Relaxed structures from a DFT study of S on Ir's site at the intrinsic stacking fault on (111) in Ir (Fm-3m)

They can include metastable forms and reference structures, such as a clean host or a free molecule. Learned potentials proposed many of the starting structures, and made any amorphous part.

A guest at one site (Ir131S), relaxed in r2SCAN:
132
Lattice="8.1569 -4.7094 0 0 9.4187 0 0 0 24.4309" pbc="T T T"
Ir 6.797 -2.354 -0.002
Ir 4.079 2.355 -0.002
Ir 1.359 7.064 -0.002
Ir 5.438 -3.14 2.215
Ir 1.359 -0.784 2.216
Ir 4.081 -0.786 2.217
Ir 6.797 -0.785 2.215
Ir 0 1.57 2.216
Ir 2.719 1.57 2.216
Ir 5.438 1.57 2.215
Ir 1.359 3.927 2.217
Ir 4.078 3.925 2.215
Ir 6.795 3.923 2.217
Ir 0 6.279 2.215
Ir 2.719 6.279 2.215
Ir 6.8 -3.925 4.438
Ir 2.718 -1.568 4.438
Ir 5.434 -1.568 4.429
Ir 1.359 0.785 4.434
Ir 4.076 0.784 4.438
Ir 6.797 0.785 4.433
Ir 0.001 3.138 4.438
Ir 2.718 3.138 4.438
Ir 5.442 3.142 4.429
Ir 1.359 5.49 4.429
Ir 4.078 5.494 4.433
Ir 0.001 7.851 4.438
Ir 6.782 -2.346 6.639
Ir 4.094 2.364 6.639
Ir 1.359 7.046 6.639
Ir 4.076 -2.353 6.662
Ir 2.722 -0.002 6.654
Ir 5.435 0.002 6.662
Ir 1.359 2.358 6.654
Ir 6.8 2.356 6.662
Ir 0 4.706 6.662
Ir 2.719 4.706 6.662
Ir 5.44 4.711 6.662
Ir 8.154 4.708 6.654
Ir 5.436 -3.139 8.872
Ir 8.121 -3.119 8.886
Ir 4.08 -0.786 8.897
Ir 6.796 -0.784 8.872
Ir 2.755 1.591 8.886
Ir 5.439 1.57 8.872
Ir 1.359 3.927 8.897
Ir 4.08 3.925 8.872
Ir 6.796 3.923 8.897
Ir 0 6.278 8.872
Ir 2.719 6.278 8.872
Ir 1.359 8.592 8.886
S 1.359 0.785 10.536
Ir 5.446 -1.574 11.098
Ir 8.146 -1.541 11.118
Ir 4.109 0.78 11.118
Ir 6.797 0.785 11.089
Ir 5.43 3.135 11.098
Ir 8.137 3.116 11.118
Ir 2.73 3.168 11.118
Ir 1.359 5.503 11.098
Ir 4.078 5.494 11.089
Ir 6.767 5.489 11.118
Ir 2.738 7.825 11.118
Ir 5.44 -3.141 13.347
Ir 8.151 -3.136 13.335
Ir 4.057 -0.773 13.333
Ir 6.799 -0.786 13.347
Ir 2.725 1.573 13.335
Ir 5.436 1.568 13.347
Ir 1.359 3.9 13.333
Ir 4.076 3.924 13.347
Ir 6.819 3.937 13.333
Ir 0 6.281 13.347
Ir 2.719 6.281 13.347
Ir 1.359 8.627 13.335
Ir 1.359 0.785 15.521
Ir 2.72 -1.569 15.557
Ir 5.439 -1.571 15.553
Ir 4.078 0.783 15.557
Ir 6.797 0.785 15.556
Ir 0.001 3.14 15.557
Ir 2.718 3.14 15.557
Ir 5.437 3.139 15.553
Ir 8.156 3.14 15.557
Ir 1.359 5.496 15.553
Ir 4.078 5.494 15.556
Ir 6.797 5.493 15.557
Ir 4.077 -2.353 17.764
Ir 6.798 -2.355 17.773
Ir 0.003 0.001 17.765
Ir 2.716 0.001 17.765
Ir 5.435 0 17.764
Ir 1.359 2.352 17.765
Ir 4.078 2.355 17.773
Ir 6.799 2.357 17.764
Ir 0.001 4.707 17.764
Ir 2.718 4.707 17.764
Ir 5.441 4.71 17.764
Ir 1.359 7.064 17.773
Ir 5.437 -3.139 19.989
Ir 1.359 -0.785 19.99
Ir 4.078 -0.784 19.99
Ir 6.797 -0.784 19.989
Ir 0 1.57 19.99
Ir 2.719 1.57 19.99
Ir 5.439 1.57 19.989
Ir 1.359 3.924 19.99
Ir 4.079 3.925 19.989
Ir 6.798 3.925 19.99
Ir 0 6.278 19.989
Ir 2.719 6.278 19.989
Ir 6.798 -3.925 22.211
Ir 2.719 -1.569 22.211
Ir 5.437 -1.569 22.206
Ir 1.359 0.785 22.203
Ir 4.078 0.785 22.211
Ir 6.797 0.785 22.208
Ir 0 3.139 22.211
Ir 2.719 3.139 22.211
Ir 5.439 3.14 22.206
Ir 1.359 5.493 22.206
Ir 4.078 5.494 22.208
Ir 0 7.849 22.211
Ir 4.078 -2.354 24.427
Ir 0.001 0 24.428
Ir 2.718 0 24.428
Ir 5.437 0 24.427
Ir 1.359 2.354 24.428
Ir 6.798 2.355 24.427
Ir 0 4.709 24.427
Ir 2.719 4.709 24.427
Ir 5.438 4.71 24.427

A guest at one site (Ir131S), relaxed in r2SCAN:
132
Lattice="8.1569 -4.7094 0 0 9.4187 0 0 0 24.4309" pbc="T T T"
Ir 5.438 -3.14 2.214
Ir 1.36 -0.784 2.216
Ir 4.078 -0.784 2.216
Ir 6.792 -0.782 2.207
Ir 0.001 1.57 2.216
Ir 2.719 1.57 2.214
Ir 5.437 1.57 2.216
Ir 1.36 3.924 2.216
Ir 4.078 3.924 2.216
Ir 6.802 3.927 2.207
Ir 0 6.279 2.214
Ir 2.719 6.273 2.207
Ir 6.799 -3.924 4.438
Ir 5.437 -1.569 4.438
Ir 8.144 -1.562 4.415
Ir 1.356 0.783 4.425
Ir 4.082 0.783 4.425
Ir 6.796 0.786 4.438
Ir 2.719 3.143 4.425
Ir 5.451 3.147 4.415
Ir 1.36 5.492 4.438
Ir 4.078 5.492 4.438
Ir 2.719 7.834 4.415
Ir 0.001 7.85 4.438
Ir 6.794 -2.355 6.658
Ir 2.719 -0.048 6.658
Ir 5.446 -0.004 6.679
Ir 8.156 0.003 6.658
Ir 1.318 2.379 6.658
Ir 4.12 2.379 6.658
Ir 6.801 2.354 6.658
Ir 2.719 4.718 6.679
Ir 5.439 4.713 6.658
Ir 8.149 4.705 6.679
Ir 1.357 7.061 6.658
Ir 4.081 7.061 6.658
S 2.719 1.57 8.297
Ir 5.438 -3.14 8.878
Ir 8.144 -3.149 8.907
Ir 4.093 -0.791 8.907
Ir 6.806 -0.79 8.887
Ir 5.451 1.56 8.907
Ir 1.361 3.941 8.907
Ir 4.077 3.941 8.907
Ir 6.789 3.92 8.887
Ir 0 6.279 8.878
Ir 2.719 6.289 8.887
Ir 1.345 8.627 8.907
Ir 6.799 -3.926 11.098
Ir 5.438 -1.568 11.098
Ir 2.719 -1.544 11.092
Ir 1.364 0.787 11.11
Ir 4.074 0.787 11.11
Ir 6.796 0.784 11.098
Ir 0.022 3.127 11.092
Ir 2.719 3.135 11.11
Ir 5.416 3.127 11.092
Ir 1.361 5.494 11.098
Ir 4.077 5.494 11.098
Ir 0 7.851 11.098
Ir 5.438 -3.14 13.339
Ir 8.155 -3.139 13.346
Ir 4.079 -0.787 13.346
Ir 6.796 -0.784 13.337
Ir 2.719 1.57 13.314
Ir 5.44 1.57 13.346
Ir 1.358 3.926 13.346
Ir 4.08 3.926 13.346
Ir 6.798 3.925 13.337
Ir 0 6.279 13.339
Ir 2.719 6.278 13.337
Ir 1.359 8.632 13.346
Ir 6.798 -3.924 15.552
Ir 5.437 -1.57 15.552
Ir 8.155 -1.569 15.553
Ir 1.36 0.785 15.553
Ir 4.077 0.785 15.553
Ir 6.797 0.786 15.552
Ir 2.719 3.138 15.553
Ir 5.439 3.14 15.553
Ir 1.359 5.493 15.552
Ir 4.079 5.493 15.552
Ir 0.001 7.849 15.552
Ir 2.719 7.847 15.553
Ir 4.078 -2.354 17.766
Ir 6.799 -2.355 17.766
Ir 0 0 17.766
Ir 2.719 0 17.766
Ir 5.438 0 17.766
Ir 1.36 2.355 17.766
Ir 4.078 2.355 17.766
Ir 6.796 2.355 17.766
Ir 0.001 4.708 17.766
Ir 2.719 4.71 17.766
Ir 5.437 4.708 17.766
Ir 1.36 7.065 17.766
Ir 5.438 -3.14 19.989
Ir 1.36 -0.785 19.99
Ir 4.078 -0.785 19.99
Ir 6.797 -0.784 19.987
Ir 0 1.57 19.99
Ir 2.719 1.57 19.985
Ir 5.438 1.57 19.99
Ir 1.359 3.924 19.99
Ir 4.079 3.924 19.99
Ir 6.798 3.925 19.987
Ir 0 6.279 19.989
Ir 2.719 6.278 19.987
Ir 6.798 -3.924 22.207
Ir 2.719 -1.57 22.208
Ir 5.437 -1.569 22.207
Ir 1.36 0.785 22.207
Ir 4.078 0.785 22.207
Ir 6.797 0.785 22.207
Ir 0 3.14 22.208
Ir 2.719 3.139 22.207
Ir 5.438 3.14 22.208
Ir 1.36 5.493 22.207
Ir 4.078 5.493 22.207
Ir 0.001 7.849 22.207
Ir 4.078 -2.354 24.426
Ir 6.798 -2.355 24.426
Ir 2.719 0.001 24.426
Ir 5.44 -0.001 24.427
Ir 1.36 2.354 24.426
Ir 4.078 2.354 24.426
Ir 6.797 2.355 24.426
Ir 0 4.709 24.426
Ir 2.719 4.712 24.427
Ir 5.438 4.709 24.426
Ir 8.155 4.708 24.427
Ir 1.359 7.064 24.426

A guest at one site (Ir131S), relaxed in r2SCAN:
132
Lattice="8.1569 -4.7094 0 0 9.4187 0 0 0 24.4309" pbc="T T T"
Ir 4.082 -2.357 -0.002
Ir 4.075 2.353 -0.002
Ir 0 4.713 -0.002
Ir 5.431 -3.136 2.199
Ir 1.358 -0.784 2.206
Ir 4.076 -0.781 2.208
Ir 6.795 -0.789 2.208
Ir 0 1.569 2.206
Ir 2.726 1.574 2.199
Ir 5.443 1.57 2.208
Ir 1.362 3.92 2.208
Ir 4.081 3.929 2.208
Ir 6.798 3.925 2.206
Ir 0 6.272 2.199
Ir 2.714 6.279 2.208
Ir 6.799 -3.926 4.41
Ir 2.697 -1.557 4.432
Ir 5.436 -1.572 4.426
Ir 1.358 0.784 4.41
Ir 4.077 0.788 4.426
Ir 6.801 0.785 4.426
Ir 0 3.114 4.432
Ir 2.721 3.137 4.426
Ir 5.46 3.152 4.432
Ir 1.356 5.494 4.426
Ir 4.08 5.497 4.426
Ir 0 7.851 4.41
Ir 4.07 -2.35 6.65
Ir 6.778 -2.342 6.631
Ir 2.74 0.011 6.631
Ir 6.796 2.331 6.631
Ir 1.379 2.367 6.631
Ir 4.087 2.359 6.65
Ir 0 4.7 6.65
Ir 5.417 4.72 6.631
Ir 1.36 7.041 6.631
Ir 5.438 0 6.654
Ir 2.719 4.709 6.654
S 0 0 7.225
Ir 5.434 -3.137 8.854
Ir 1.397 -0.807 8.874
Ir 4.081 -0.784 8.876
Ir 6.796 -0.783 8.876
Ir 0 1.614 8.874
Ir 2.723 1.572 8.854
Ir 5.437 1.567 8.876
Ir 1.361 3.926 8.876
Ir 4.076 3.925 8.876
Ir 6.76 3.903 8.874
Ir 0 6.274 8.854
Ir 2.72 6.277 8.876
Ir 6.798 -3.925 11.096
Ir 2.736 -1.58 11.11
Ir 5.44 -1.571 11.087
Ir 1.359 0.785 11.096
Ir 4.076 0.783 11.087
Ir 6.797 0.787 11.087
Ir 2.717 3.139 11.087
Ir 5.421 3.13 11.11
Ir 0 3.159 11.11
Ir 1.36 5.497 11.087
Ir 4.08 5.493 11.087
Ir 0 7.85 11.096
Ir 5.438 -3.14 13.333
Ir 1.36 -0.785 13.328
Ir 4.081 -0.783 13.341
Ir 6.795 -0.784 13.341
Ir 0 1.571 13.328
Ir 2.718 1.57 13.333
Ir 5.438 1.567 13.341
Ir 1.362 3.925 13.341
Ir 4.076 3.926 13.341
Ir 6.797 3.924 13.328
Ir 0 6.28 13.333
Ir 2.719 6.276 13.341
Ir 6.798 -3.925 15.547
Ir 2.72 -1.57 15.549
Ir 5.437 -1.571 15.548
Ir 1.358 0.784 15.547
Ir 4.078 0.786 15.548
Ir 6.799 0.784 15.548
Ir 0 3.141 15.549
Ir 2.72 3.139 15.548
Ir 5.437 3.139 15.549
Ir 1.358 5.494 15.548
Ir 4.079 5.496 15.548
Ir 0 7.85 15.547
Ir 4.078 -2.355 17.764
Ir 6.798 -2.356 17.761
Ir 0 0 17.761
Ir 2.718 0 17.761
Ir 5.438 0 17.759
Ir 1.359 2.354 17.761
Ir 4.079 2.355 17.764
Ir 6.798 2.356 17.761
Ir 0 4.709 17.764
Ir 2.719 4.709 17.759
Ir 5.439 4.709 17.761
Ir 1.359 7.065 17.761
Ir 5.438 -3.139 19.983
Ir 1.359 -0.784 19.982
Ir 4.079 -0.784 19.984
Ir 6.797 -0.785 19.984
Ir 0 1.569 19.982
Ir 2.719 1.57 19.983
Ir 5.438 1.569 19.984
Ir 1.36 3.925 19.984
Ir 4.078 3.925 19.984
Ir 6.798 3.925 19.982
Ir 0 6.279 19.983
Ir 2.719 6.278 19.984
Ir 6.798 -3.925 22.2
Ir 2.719 -1.57 22.201
Ir 5.436 -1.569 22.202
Ir 1.359 0.785 22.2
Ir 4.08 0.786 22.202
Ir 6.798 0.783 22.202
Ir 0 3.14 22.201
Ir 2.72 3.14 22.202
Ir 5.438 3.14 22.201
Ir 1.359 5.493 22.202
Ir 4.077 5.495 22.202
Ir 0 7.849 22.2
Ir 6.798 -2.356 24.414
Ir 0 0 24.423
Ir 2.717 0 24.414
Ir 5.438 0 24.42
Ir 1.359 2.353 24.414
Ir 6.798 2.356 24.414
Ir 2.719 4.709 24.42
Ir 5.44 4.709 24.414
Ir 1.359 7.066 24.414

A guest at one site (Ir131S), relaxed in r2SCAN:
132
Lattice="8.1569 -4.7094 0 0 9.4187 0 0 0 24.4309" pbc="T T T"
Ir 5.438 -3.14 2.212
Ir 8.139 -3.128 2.186
Ir 4.077 -0.807 2.186
Ir 6.789 -0.78 2.207
Ir 5.456 1.582 2.186
Ir 1.34 3.934 2.186
Ir 4.098 3.934 2.186
Ir 6.806 3.929 2.207
Ir 0 6.279 2.212
Ir 2.719 6.27 2.207
Ir 1.36 8.612 2.186
S 2.719 1.57 2.783
Ir 5.439 -1.572 4.438
Ir 8.151 -1.567 4.415
Ir 1.322 0.763 4.439
Ir 4.116 0.763 4.439
Ir 6.8 0.785 4.438
Ir 5.444 3.143 4.415
Ir 8.155 3.137 4.438
Ir 2.719 3.183 4.439
Ir 1.358 5.497 4.438
Ir 4.08 5.497 4.438
Ir 6.795 5.494 4.438
Ir 2.719 7.842 4.415
Ir 4.079 -2.353 6.657
Ir 6.799 -2.356 6.657
Ir 2.719 -0.004 6.67
Ir 5.452 -0.008 6.68
Ir 1.356 2.357 6.67
Ir 4.082 2.357 6.67
Ir 6.796 2.353 6.657
Ir 0.002 4.709 6.657
Ir 2.719 4.725 6.68
Ir 5.436 4.709 6.657
Ir 8.143 4.701 6.68
Ir 1.359 7.066 6.657
Ir 5.438 -3.14 8.876
Ir 1.36 -0.784 8.874
Ir 4.078 -0.784 8.874
Ir 6.803 -0.788 8.882
Ir 0.001 1.569 8.874
Ir 2.719 1.57 8.875
Ir 5.437 1.569 8.874
Ir 1.36 3.924 8.874
Ir 4.078 3.924 8.874
Ir 6.791 3.921 8.882
Ir 0 6.279 8.876
Ir 2.719 6.286 8.882
Ir 5.439 -1.57 11.088
Ir 8.156 -1.569 11.087
Ir 1.361 0.786 11.087
Ir 4.077 0.786 11.087
Ir 6.798 0.784 11.088
Ir 2.719 3.138 11.087
Ir 5.439 3.14 11.087
Ir 8.156 3.139 11.088
Ir 1.359 5.495 11.088
Ir 4.078 5.495 11.088
Ir 6.796 5.494 11.088
Ir 2.719 7.847 11.087
Ir 5.438 -3.14 13.333
Ir 8.155 -3.139 13.33
Ir 4.078 -0.787 13.33
Ir 6.797 -0.784 13.336
Ir 2.719 1.57 13.33
Ir 5.439 1.571 13.33
Ir 1.358 3.925 13.33
Ir 4.08 3.925 13.33
Ir 6.798 3.925 13.336
Ir 0 6.279 13.333
Ir 2.719 6.278 13.336
Ir 1.36 8.632 13.33
Ir 6.798 -3.924 15.545
Ir 2.719 -1.57 15.544
Ir 5.437 -1.57 15.545
Ir 1.361 0.786 15.541
Ir 4.077 0.786 15.541
Ir 6.797 0.785 15.545
Ir 0 3.14 15.544
Ir 2.719 3.138 15.541
Ir 5.438 3.14 15.544
Ir 1.359 5.494 15.545
Ir 4.079 5.494 15.545
Ir 0.001 7.849 15.545
Ir 6.796 -2.354 17.758
Ir 0 0 17.758
Ir 2.719 0 17.755
Ir 5.438 0 17.758
Ir 8.156 0 17.758
Ir 1.359 2.355 17.755
Ir 4.079 2.355 17.755
Ir 6.798 2.355 17.758
Ir 2.719 4.71 17.758
Ir 5.439 4.71 17.758
Ir 1.36 7.063 17.758
Ir 4.078 7.063 17.758
Ir 5.438 -3.14 19.98
Ir 1.36 -0.784 19.974
Ir 4.078 -0.784 19.974
Ir 6.8 -0.787 19.99
Ir 0.001 1.57 19.974
Ir 2.719 1.57 19.984
Ir 5.437 1.57 19.974
Ir 1.36 3.923 19.974
Ir 4.078 3.923 19.974
Ir 6.794 3.923 19.99
Ir 0 6.279 19.98
Ir 2.719 6.283 19.99
Ir 6.8 -3.92 22.2
Ir 5.433 -1.57 22.2
Ir 8.151 -1.566 22.189
Ir 1.36 0.785 22.197
Ir 4.078 0.785 22.197
Ir 6.795 0.789 22.2
Ir 2.719 3.139 22.197
Ir 5.444 3.143 22.189
Ir 1.357 5.49 22.2
Ir 4.081 5.49 22.2
Ir 0.005 7.849 22.2
Ir 2.719 7.842 22.189
Ir 6.799 -2.353 24.417
Ir 0.023 0.013 24.424
Ir 2.719 0.001 24.402
Ir 5.415 0.013 24.424
Ir 8.156 -0.002 24.417
Ir 1.361 2.354 24.402
Ir 4.077 2.354 24.402
Ir 6.796 2.357 24.417
Ir 2.719 4.683 24.424
Ir 5.439 4.707 24.417
Ir 1.362 7.064 24.417
Ir 4.076 7.064 24.417

A guest at one site (Ir131S), relaxed in r2SCAN:
132
Lattice="8.1569 -4.7094 0 0 9.4187 0 0 0 24.4309" pbc="T T T"
Ir 5.453 -3.148 2.204
Ir 1.369 -0.79 2.236
Ir 4.08 -0.787 2.218
Ir 6.798 -0.782 2.218
Ir 0 1.58 2.236
Ir 2.704 1.561 2.204
Ir 5.435 1.569 2.218
Ir 1.359 3.927 2.218
Ir 4.076 3.923 2.218
Ir 6.788 3.919 2.236
Ir 0 6.296 2.204
Ir 2.721 6.278 2.218
Ir 6.796 -3.924 4.44
Ir 2.724 -1.573 4.445
Ir 5.441 -1.57 4.434
Ir 1.361 0.785 4.44
Ir 4.077 0.782 4.434
Ir 6.796 0.788 4.434
Ir 0 3.145 4.445
Ir 2.716 3.139 4.434
Ir 5.433 3.137 4.445
Ir 1.361 5.497 4.434
Ir 4.08 5.492 4.434
Ir 0 7.848 4.44
Ir 4.075 -2.353 6.653
Ir 6.797 -2.355 6.663
Ir 0 0 6.66
Ir 2.719 0 6.663
Ir 5.438 0 6.661
Ir 1.36 2.354 6.663
Ir 4.081 2.356 6.653
Ir 6.798 2.355 6.663
Ir 0 4.706 6.653
Ir 2.719 4.709 6.661
Ir 5.438 4.71 6.663
Ir 1.359 7.064 6.663
Ir 5.437 -3.139 8.872
Ir 1.359 -0.785 8.876
Ir 4.079 -0.786 8.875
Ir 6.798 -0.784 8.875
Ir 0 1.57 8.876
Ir 2.72 1.57 8.872
Ir 5.437 1.57 8.875
Ir 1.359 3.925 8.875
Ir 4.078 3.924 8.875
Ir 6.798 3.925 8.876
Ir 0 6.278 8.872
Ir 2.72 6.279 8.875
Ir 6.798 -3.925 11.089
Ir 2.719 -1.57 11.088
Ir 5.438 -1.57 11.087
Ir 1.359 0.785 11.089
Ir 4.078 0.785 11.087
Ir 6.797 0.785 11.087
Ir 0 3.139 11.088
Ir 2.719 3.14 11.087
Ir 5.438 3.14 11.088
Ir 1.36 5.494 11.087
Ir 4.078 5.494 11.087
Ir 0 7.85 11.089
Ir 5.438 -3.14 13.333
Ir 1.359 -0.785 13.332
Ir 4.078 -0.785 13.334
Ir 6.797 -0.785 13.334
Ir 0 1.569 13.332
Ir 2.719 1.57 13.333
Ir 5.438 1.57 13.334
Ir 1.36 3.924 13.334
Ir 4.078 3.925 13.334
Ir 6.798 3.925 13.332
Ir 0 6.279 13.333
Ir 2.719 6.279 13.334
Ir 6.798 -3.925 15.545
Ir 2.72 -1.57 15.549
Ir 5.437 -1.57 15.546
Ir 1.359 0.785 15.545
Ir 4.079 0.786 15.546
Ir 6.798 0.784 15.546
Ir 0 3.14 15.549
Ir 2.72 3.14 15.546
Ir 5.437 3.139 15.549
Ir 1.359 5.493 15.546
Ir 4.078 5.495 15.546
Ir 0 7.849 15.545
Ir 4.081 -2.356 17.768
Ir 6.798 -2.355 17.758
Ir 0 0 17.761
Ir 2.719 0 17.758
Ir 5.438 0 17.76
Ir 1.359 2.354 17.758
Ir 4.075 2.353 17.768
Ir 6.797 2.355 17.758
Ir 0 4.713 17.768
Ir 2.719 4.709 17.76
Ir 5.438 4.709 17.758
Ir 1.36 7.065 17.758
Ir 5.433 -3.137 19.976
Ir 1.361 -0.785 19.982
Ir 4.077 -0.782 19.987
Ir 6.796 -0.788 19.987
Ir 0 1.571 19.982
Ir 2.724 1.573 19.976
Ir 5.441 1.57 19.987
Ir 1.361 3.922 19.987
Ir 4.08 3.927 19.987
Ir 6.796 3.924 19.982
Ir 0 6.274 19.976
Ir 2.716 6.28 19.987
Ir 6.788 -3.919 22.185
Ir 2.704 -1.561 22.217
Ir 5.435 -1.569 22.203
Ir 1.369 0.79 22.185
Ir 4.08 0.787 22.203
Ir 6.798 0.782 22.203
Ir 0 3.123 22.217
Ir 2.721 3.14 22.203
Ir 5.453 3.148 22.217
Ir 1.359 5.492 22.203
Ir 4.076 5.496 22.203
Ir 0 7.839 22.185
Ir 4.078 -2.355 24.426
Ir 6.792 -2.346 24.426
S 0 0 24.426
Ir 2.73 0 24.426
Ir 5.438 0 24.426
Ir 6.792 2.346 24.426
Ir 1.365 2.364 24.426
Ir 4.078 2.355 24.426
Ir 0 4.709 24.426
Ir 2.719 4.709 24.426
Ir 5.427 4.709 24.426
Ir 1.365 7.055 24.426

A guest at one site (Ir131S), relaxed in r2SCAN:
132
Lattice="8.1569 -4.7094 0 0 9.4187 0 0 0 24.4309" pbc="T T T"
Ir 5.437 -3.139 2.214
Ir 1.361 -0.785 2.213
Ir 4.081 -0.787 2.215
Ir 6.796 -0.785 2.214
Ir 0.002 1.569 2.214
Ir 2.72 1.568 2.213
Ir 5.44 1.569 2.213
Ir 1.36 3.926 2.217
Ir 4.08 3.923 2.211
Ir 6.796 3.923 2.217
Ir 0.002 6.278 2.211
Ir 2.72 6.278 2.213
Ir 6.802 -3.927 4.434
Ir 2.721 -1.569 4.432
Ir 5.446 -1.574 4.44
Ir 1.36 0.785 4.433
Ir 4.079 0.783 4.432
Ir 6.8 0.784 4.432
Ir 0.004 3.137 4.434
Ir 2.72 3.138 4.433
Ir 5.443 3.141 4.429
Ir 1.361 5.49 4.429
Ir 4.081 5.492 4.432
Ir 0.002 7.849 4.433
Ir 6.79 -2.35 6.643
Ir 2.722 -0.002 6.646
Ir 4.096 2.359 6.636
Ir 1.364 7.046 6.636
Ir 5.436 0.003 6.659
Ir 1.366 2.354 6.662
Ir 6.802 2.356 6.658
Ir 0.001 4.707 6.658
Ir 2.72 4.705 6.658
Ir 5.44 4.709 6.658
Ir 4.075 7.064 6.659
Ir 0.004 9.413 6.662
Ir 5.436 -3.137 8.873
Ir 8.118 -3.117 8.877
Ir 4.093 -0.793 8.867
Ir 6.794 -0.784 8.873
Ir 2.716 1.592 8.867
Ir 5.447 1.576 8.861
Ir 1.345 3.913 8.895
Ir 4.077 3.924 8.873
Ir 6.8 3.943 8.895
Ir 0 6.281 8.873
Ir 2.718 6.268 8.861
Ir 1.339 8.625 8.867
S 1.797 0.532 10.746
Ir 5.458 -1.581 11.096
Ir 8.15 -1.549 11.098
Ir 4.095 0.816 11.107
Ir 6.796 0.777 11.088
Ir 5.447 3.122 11.092
Ir 8.112 3.12 11.11
Ir 2.713 3.188 11.11
Ir 1.379 5.495 11.092
Ir 4.084 5.499 11.088
Ir 6.776 5.49 11.098
Ir 2.7 7.819 11.107
Ir 5.438 -3.138 13.342
Ir 8.149 -3.135 13.318
Ir 4.059 -0.774 13.344
Ir 6.796 -0.786 13.342
Ir 5.438 1.565 13.346
Ir 1.352 3.902 13.325
Ir 4.078 3.924 13.339
Ir 6.813 3.942 13.325
Ir 0 6.279 13.339
Ir 2.723 6.282 13.346
Ir 2.724 1.585 13.351
Ir 1.349 8.622 13.351
Ir 1.354 0.788 15.525
Ir 6.796 -3.924 15.552
Ir 2.72 -1.569 15.556
Ir 5.438 -1.57 15.555
Ir 8.155 -1.569 15.552
Ir 4.078 0.784 15.556
Ir 6.798 0.785 15.554
Ir 2.715 3.142 15.557
Ir 5.436 3.14 15.551
Ir 8.153 3.142 15.557
Ir 1.358 5.496 15.551
Ir 4.078 5.493 15.554
Ir 4.076 -2.354 17.764
Ir 6.796 -2.354 17.769
Ir 0.001 0.002 17.764
Ir 2.716 0.002 17.764
Ir 5.436 0.002 17.764
Ir 1.359 2.353 17.764
Ir 4.077 2.355 17.77
Ir 6.798 2.357 17.762
Ir 0.001 4.707 17.763
Ir 2.717 4.707 17.762
Ir 5.441 4.71 17.763
Ir 1.359 7.065 17.77
Ir 5.438 -3.14 19.988
Ir 1.36 -0.785 19.989
Ir 4.078 -0.785 19.988
Ir 6.797 -0.785 19.988
Ir 0 1.57 19.988
Ir 2.719 1.57 19.989
Ir 5.438 1.57 19.988
Ir 1.36 3.924 19.988
Ir 4.08 3.926 19.987
Ir 6.798 3.924 19.988
Ir 0 6.277 19.987
Ir 2.719 6.279 19.988
Ir 6.798 -3.925 22.208
Ir 2.719 -1.57 22.209
Ir 5.437 -1.569 22.205
Ir 1.36 0.785 22.203
Ir 4.079 0.785 22.209
Ir 6.798 0.784 22.206
Ir 0.001 3.139 22.208
Ir 2.719 3.139 22.208
Ir 5.439 3.14 22.206
Ir 1.36 5.493 22.206
Ir 4.079 5.494 22.206
Ir 0 7.849 22.208
Ir 4.079 -2.355 24.426
Ir 6.797 -2.355 24.427
Ir 0.001 0.001 24.426
Ir 2.718 0.001 24.422
Ir 5.438 -0.001 24.426
Ir 1.359 2.354 24.426
Ir 4.079 2.354 24.426
Ir 6.798 2.355 24.425
Ir 0 4.709 24.426
Ir 2.719 4.708 24.425
Ir 5.438 4.709 24.426
Ir 1.36 7.064 24.426
